Relaxed structures from a DFT study of CH3OH adsorbed on Mo(110) precovered with 2.7 CH2CHCH2 per nm²

They can include metastable forms and reference structures, such as a clean host or a free molecule. Learned potentials proposed many of the starting structures, and made any amorphous part.

A slab (C10H19Mo64O), relaxed in rev-vdW-DF2 with the first 32 atoms held:
94
Lattice="10.9074 0 0 -3.6358 10.2836 0 0 0 25" pbc="T T F"
Mo 0 0 6
Mo 2.727 0 6
Mo 5.454 0 6
Mo 8.181 0 6
Mo -0.909 2.571 6
Mo 1.818 2.571 6
Mo 4.545 2.571 6
Mo 7.272 2.571 6
Mo -1.818 5.142 6
Mo 0.909 5.142 6
Mo 3.636 5.142 6
Mo 6.363 5.142 6
Mo -2.727 7.713 6
Mo 0 7.713 6
Mo 2.727 7.713 6
Mo 5.454 7.713 6
Mo 0.909 1.285 8.226
Mo 3.636 1.285 8.226
Mo 6.363 1.285 8.226
Mo 9.089 1.285 8.226
Mo 0 3.856 8.226
Mo 2.727 3.856 8.226
Mo 5.454 3.856 8.226
Mo 8.181 3.856 8.226
Mo -0.909 6.427 8.226
Mo 1.818 6.427 8.226
Mo 4.545 6.427 8.226
Mo 7.272 6.427 8.226
Mo -1.818 8.998 8.226
Mo 0.909 8.998 8.226
Mo 3.636 8.998 8.226
Mo 6.363 8.998 8.226
Mo 4.551 2.563 10.435
Mo 2.737 0.006 10.465
Mo 5.453 0.001 10.474
Mo 10.905 0 10.492
Mo -0.913 2.579 10.45
Mo 1.81 2.564 10.464
Mo 7.278 2.56 10.466
Mo -1.801 5.137 10.483
Mo 0.913 5.133 10.464
Mo 3.639 5.126 10.451
Mo 6.362 5.156 10.463
Mo -2.717 7.698 10.451
Mo -0.014 7.724 10.467
Mo 2.725 7.703 10.453
Mo 5.465 7.723 10.46
Mo 4.529 10.278 10.472
Mo 0.89 1.32 12.578
Mo 3.638 1.286 12.644
Mo 6.316 1.378 12.644
Mo 8.214 3.821 12.588
Mo 2.757 3.89 12.614
Mo 5.503 3.86 12.61
Mo -0.897 6.432 12.607
Mo 1.811 6.446 12.584
Mo 7.262 6.403 12.63
Mo 0.961 8.931 12.637
Mo 6.389 8.939 12.601
Mo 3.637 9.024 12.644
Mo 0.008 3.86 12.688
Mo 4.529 6.417 12.698
Mo -1.821 9.033 12.737
Mo 9.095 1.244 12.76
C 2.171 0.457 14.382
C 3.069 5.552 14.367
C 5.096 9.817 14.383
C 5.553 5.413 14.493
C -0.518 8.447 14.54
H 3.189 0.936 14.642
C 7.759 1.813 14.557
H 2.953 4.437 14.635
H 4.077 9.341 14.646
H 6.721 1.374 14.732
H 5.491 4.291 14.688
H 0.529 8.867 14.712
H 1.379 1.125 14.804
H 2.182 6.099 14.787
C 4.332 6.138 14.835
H 5.888 9.141 14.803
C 8.854 0.907 14.898
H -0.551 2.766 14.903
C -1.594 9.365 14.875
H 7.79 2.809 15.036
O 0.029 3.56 15.001
H 6.482 5.801 14.959
H -0.576 7.449 15.008
H 4.333 6.958 15.558
H -2.371 9.101 15.595
H 9.542 1.108 15.73
H -1.478 4.869 15.662
C -0.507 4.463 15.991
H 0.213 5.285 16.088
H -0.604 3.94 16.955

A slab (C10H19Mo64O), relaxed in rev-vdW-DF2 with the first 32 atoms held:
94
Lattice="10.9074 0 0 -3.6358 10.2836 0 0 0 25" pbc="T T F"
Mo 0 0 6
Mo 2.727 0 6
Mo 5.454 0 6
Mo 8.181 0 6
Mo -0.909 2.571 6
Mo 1.818 2.571 6
Mo 4.545 2.571 6
Mo 7.272 2.571 6
Mo -1.818 5.142 6
Mo 0.909 5.142 6
Mo 3.636 5.142 6
Mo 6.363 5.142 6
Mo -2.727 7.713 6
Mo 0 7.713 6
Mo 2.727 7.713 6
Mo 5.454 7.713 6
Mo 0.909 1.285 8.226
Mo 3.636 1.285 8.226
Mo 6.363 1.285 8.226
Mo 9.089 1.285 8.226
Mo 0 3.856 8.226
Mo 2.727 3.856 8.226
Mo 5.454 3.856 8.226
Mo 8.181 3.856 8.226
Mo -0.909 6.427 8.226
Mo 1.818 6.427 8.226
Mo 4.545 6.427 8.226
Mo 7.272 6.427 8.226
Mo -1.818 8.998 8.226
Mo 0.909 8.998 8.226
Mo 3.636 8.998 8.226
Mo 6.363 8.998 8.226
Mo 0.913 5.134 10.439
Mo 6.358 5.154 10.446
Mo 0.006 7.698 10.449
Mo 4.557 10.268 10.45
Mo 5.467 0.009 10.46
Mo 10.895 0.012 10.467
Mo -0.898 2.578 10.467
Mo 1.817 2.574 10.475
Mo 4.529 2.562 10.466
Mo 7.273 2.567 10.484
Mo 3.64 5.133 10.466
Mo 9.081 5.136 10.469
Mo -2.723 7.701 10.471
Mo 2.729 7.725 10.466
Mo 5.468 7.709 10.481
Mo -0.912 10.274 10.454
Mo 0.958 1.218 12.639
Mo 6.392 1.225 12.597
Mo 3.64 1.316 12.646
Mo 8.164 3.893 12.578
Mo 2.679 3.951 12.644
Mo 1.869 6.432 12.613
Mo 4.584 6.382 12.606
Mo -0.87 6.465 12.624
Mo -1.823 9.019 12.584
Mo 3.63 8.97 12.631
Mo 6.373 9.002 12.61
Mo 9.086 1.318 12.734
Mo 5.463 3.805 12.71
Mo 0.004 3.858 12.653
Mo 7.263 6.434 12.693
Mo 0.895 8.995 12.694
C 5.113 2.136 14.383
C 9.421 3.011 14.389
C -0.543 8.149 14.36
C 10.38 0.721 14.534
C 4.2 4.447 14.515
C 1.937 8.001 14.483
H -0.639 7.017 14.617
H 0.518 1.141 14.715
H 4.088 1.679 14.65
H -0.474 3.497 14.656
H 3.152 4.046 14.718
H 1.874 6.879 14.685
H 5.903 1.455 14.8
H 8.613 3.662 14.809
H -1.43 8.688 14.789
C 0.719 8.729 14.834
C 9.299 1.631 14.873
C 5.271 3.517 14.852
H 2.869 8.388 14.944
H 4.28 5.452 14.973
O 7.422 6.22 15.046
H 6.684 10.003 14.994
H 8.393 6.097 15.119
H 8.52 1.357 15.589
H 6.065 3.788 15.553
H 0.722 9.543 15.564
H 5.926 7.398 15.787
C 6.97 7.166 16.037
H 7.56 8.094 15.999
H 7.034 6.713 17.038

A slab (C10H19Mo64O), relaxed in rev-vdW-DF2 with the first 32 atoms held:
94
Lattice="10.9074 0 0 -3.6358 10.2836 0 0 0 25" pbc="T T F"
Mo 0 0 6
Mo 2.727 0 6
Mo 5.454 0 6
Mo 8.181 0 6
Mo -0.909 2.571 6
Mo 1.818 2.571 6
Mo 4.545 2.571 6
Mo 7.272 2.571 6
Mo -1.818 5.142 6
Mo 0.909 5.142 6
Mo 3.636 5.142 6
Mo 6.363 5.142 6
Mo -2.727 7.713 6
Mo 0 7.713 6
Mo 2.727 7.713 6
Mo 5.454 7.713 6
Mo 0.909 1.285 8.226
Mo 3.636 1.285 8.226
Mo 6.363 1.285 8.226
Mo 9.089 1.285 8.226
Mo 0 3.856 8.226
Mo 2.727 3.856 8.226
Mo 5.454 3.856 8.226
Mo 8.181 3.856 8.226
Mo -0.909 6.427 8.226
Mo 1.818 6.427 8.226
Mo 4.545 6.427 8.226
Mo 7.272 6.427 8.226
Mo -1.818 8.998 8.226
Mo 0.909 8.998 8.226
Mo 3.636 8.998 8.226
Mo 6.363 8.998 8.226
Mo -0.911 2.585 10.45
Mo 4.552 2.563 10.439
Mo 2.738 0.005 10.47
Mo 5.455 0.002 10.475
Mo 1.822 2.552 10.457
Mo 7.276 2.565 10.467
Mo -1.814 5.148 10.475
Mo 0.912 5.131 10.467
Mo 3.639 5.124 10.451
Mo 6.361 5.157 10.469
Mo -2.718 7.699 10.453
Mo -0.013 7.725 10.466
Mo 2.724 7.703 10.453
Mo 5.463 7.723 10.459
Mo -3.633 10.282 10.49
Mo 4.531 10.279 10.47
Mo 0.886 1.345 12.604
Mo 3.636 1.286 12.647
Mo 6.318 1.378 12.647
Mo 8.229 3.823 12.61
Mo 0.014 3.856 12.609
Mo 2.749 3.885 12.631
Mo 5.5 3.856 12.614
Mo -0.897 6.425 12.618
Mo 1.806 6.437 12.591
Mo 7.261 6.405 12.629
Mo 0.963 8.926 12.639
Mo 6.388 8.945 12.601
Mo 3.64 9.025 12.646
Mo 9.101 1.242 12.736
Mo 4.527 6.42 12.698
Mo -1.821 9.033 12.73
C 2.173 0.446 14.379
C 3.077 5.555 14.377
C 5.099 9.834 14.389
C 7.802 1.855 14.54
C 5.566 5.413 14.488
C -0.527 8.429 14.533
H 3.193 0.92 14.645
H 2.968 4.436 14.639
H 4.074 9.37 14.644
H 6.756 1.431 14.712
H 5.498 4.288 14.681
H 0.521 8.849 14.705
H 1.38 1.12 14.8
H 2.195 6.086 14.818
C 4.346 6.135 14.837
H 5.886 9.157 14.816
C 8.869 0.927 14.877
H 9.049 5.151 14.924
C -1.597 9.354 14.869
H 7.866 2.846 15.024
H 6.491 5.783 14.973
H -0.588 7.437 15.014
H 9.649 1.19 15.596
H -0.298 3.652 15.588
H 4.353 6.951 15.564
H -2.376 9.087 15.587
O 8.952 4.916 15.886
C -0.713 4.373 16.323
H 0.046 5.158 16.498
H -0.897 3.845 17.269

A slab (C10H19Mo64O), relaxed in rev-vdW-DF2 with the first 32 atoms held:
94
Lattice="10.9074 0 0 -3.6358 10.2836 0 0 0 25" pbc="T T F"
Mo 0 0 6
Mo 2.727 0 6
Mo 5.454 0 6
Mo 8.181 0 6
Mo -0.909 2.571 6
Mo 1.818 2.571 6
Mo 4.545 2.571 6
Mo 7.272 2.571 6
Mo -1.818 5.142 6
Mo 0.909 5.142 6
Mo 3.636 5.142 6
Mo 6.363 5.142 6
Mo -2.727 7.713 6
Mo 0 7.713 6
Mo 2.727 7.713 6
Mo 5.454 7.713 6
Mo 0.909 1.285 8.226
Mo 3.636 1.285 8.226
Mo 6.363 1.285 8.226
Mo 9.089 1.285 8.226
Mo 0 3.856 8.226
Mo 2.727 3.856 8.226
Mo 5.454 3.856 8.226
Mo 8.181 3.856 8.226
Mo -0.909 6.427 8.226
Mo 1.818 6.427 8.226
Mo 4.545 6.427 8.226
Mo 7.272 6.427 8.226
Mo -1.818 8.998 8.226
Mo 0.909 8.998 8.226
Mo 3.636 8.998 8.226
Mo 6.363 8.998 8.226
Mo 4.549 2.563 10.438
Mo 3.639 5.125 10.449
Mo -2.716 7.696 10.447
Mo -0.001 0 10.492
Mo 2.737 0.007 10.466
Mo 5.453 0.002 10.473
Mo -0.91 2.579 10.454
Mo 1.808 2.564 10.469
Mo 7.28 2.56 10.469
Mo -1.802 5.136 10.482
Mo 0.914 5.133 10.465
Mo 6.361 5.155 10.461
Mo -0.013 7.722 10.469
Mo 2.725 7.702 10.452
Mo 5.466 7.723 10.458
Mo 4.53 10.279 10.471
Mo 0.886 1.323 12.589
Mo 3.637 1.282 12.648
Mo 6.316 1.376 12.647
Mo 8.21 3.823 12.582
Mo 2.754 3.893 12.623
Mo 5.504 3.855 12.61
Mo -0.895 6.437 12.609
Mo 1.817 6.447 12.585
Mo 7.266 6.401 12.627
Mo 0.963 8.93 12.637
Mo 6.39 8.938 12.597
Mo 3.634 9.024 12.639
Mo 0.006 3.859 12.692
Mo 4.535 6.419 12.69
Mo -1.822 9.03 12.731
Mo 9.092 1.236 12.76
C 2.171 0.426 14.377
C 3.099 5.576 14.359
C 5.089 9.806 14.379
C 5.58 5.426 14.476
C -0.532 8.409 14.527
H 3.184 0.91 14.649
C 7.759 1.806 14.56
H 2.998 4.456 14.618
H 4.07 9.327 14.64
H 6.718 1.374 14.736
H 5.514 4.304 14.68
H 0.517 8.818 14.709
H 1.363 1.088 14.788
H -0.531 2.667 14.849
H 2.213 6.117 14.786
C 4.364 6.157 14.827
H 5.882 9.128 14.797
C 8.846 0.893 14.902
H 6.514 5.809 14.937
C -1.603 9.334 14.868
H 7.806 2.801 15.037
O -0.312 3.625 14.984
H -0.6 7.407 14.99
H 4.37 6.975 15.553
H -2.384 9.07 15.586
H 9.528 1.088 15.739
H 1.515 3.253 15.962
C 0.567 3.798 16.109
H 0.775 4.871 16.188
H 0.067 3.452 17.026

A slab (C10H19Mo64O), relaxed in rev-vdW-DF2 with the first 32 atoms held:
94
Lattice="10.9074 0 0 -3.6358 10.2836 0 0 0 25" pbc="T T F"
Mo 0 0 6
Mo 2.727 0 6
Mo 5.454 0 6
Mo 8.181 0 6
Mo -0.909 2.571 6
Mo 1.818 2.571 6
Mo 4.545 2.571 6
Mo 7.272 2.571 6
Mo -1.818 5.142 6
Mo 0.909 5.142 6
Mo 3.636 5.142 6
Mo 6.363 5.142 6
Mo -2.727 7.713 6
Mo 0 7.713 6
Mo 2.727 7.713 6
Mo 5.454 7.713 6
Mo 0.909 1.285 8.226
Mo 3.636 1.285 8.226
Mo 6.363 1.285 8.226
Mo 9.089 1.285 8.226
Mo 0 3.856 8.226
Mo 2.727 3.856 8.226
Mo 5.454 3.856 8.226
Mo 8.181 3.856 8.226
Mo -0.909 6.427 8.226
Mo 1.818 6.427 8.226
Mo 4.545 6.427 8.226
Mo 7.272 6.427 8.226
Mo -1.818 8.998 8.226
Mo 0.909 8.998 8.226
Mo 3.636 8.998 8.226
Mo 6.363 8.998 8.226
Mo -0.909 2.581 10.447
Mo 4.548 2.565 10.44
Mo 3.638 5.125 10.45
Mo -2.715 7.697 10.45
Mo 2.736 0.007 10.469
Mo 5.454 0.003 10.474
Mo 1.81 2.563 10.465
Mo 7.276 2.561 10.461
Mo -1.802 5.14 10.484
Mo 0.912 5.131 10.473
Mo 6.363 5.157 10.465
Mo -0.01 7.729 10.463
Mo 2.725 7.702 10.454
Mo 5.467 7.721 10.461
Mo -3.632 10.279 10.486
Mo 4.53 10.275 10.466
Mo 0.886 1.344 12.597
Mo 3.639 1.289 12.647
Mo 6.315 1.377 12.641
Mo 8.199 3.815 12.58
Mo 2.751 3.9 12.636
Mo 5.498 3.858 12.614
Mo 7.275 6.398 12.646
Mo -0.908 6.45 12.601
Mo 1.808 6.453 12.586
Mo 0.96 8.935 12.638
Mo 6.397 8.939 12.598
Mo 3.639 9.028 12.643
Mo 9.093 1.232 12.713
Mo 0.033 3.824 12.695
Mo 4.538 6.421 12.691
Mo -1.818 9.041 12.74
C 2.162 0.468 14.383
C 3.096 5.587 14.356
C 5.11 9.84 14.38
C 7.816 1.858 14.521
C 5.575 5.433 14.483
C -0.515 8.465 14.548
H 3.177 0.955 14.646
H 2.977 4.472 14.634
H 4.087 9.376 14.645
H 6.771 1.447 14.715
H 5.508 4.312 14.688
H 0.529 8.887 14.72
H 1.36 1.135 14.797
H 2.213 6.145 14.771
C 4.36 6.168 14.827
H 5.902 9.162 14.798
C 8.89 0.936 14.857
H -1.154 4.731 14.851
H 6.509 5.816 14.944
C -1.597 9.377 14.878
H 7.889 2.861 14.98
O -0.502 3.991 14.986
H -0.572 7.465 15.015
H 9.681 1.21 15.559
H 4.365 6.987 15.552
H -2.377 9.108 15.595
H 1.159 3.521 16.09
C 0.336 4.246 16.131
H 0.749 5.266 16.107
H -0.245 4.099 17.055
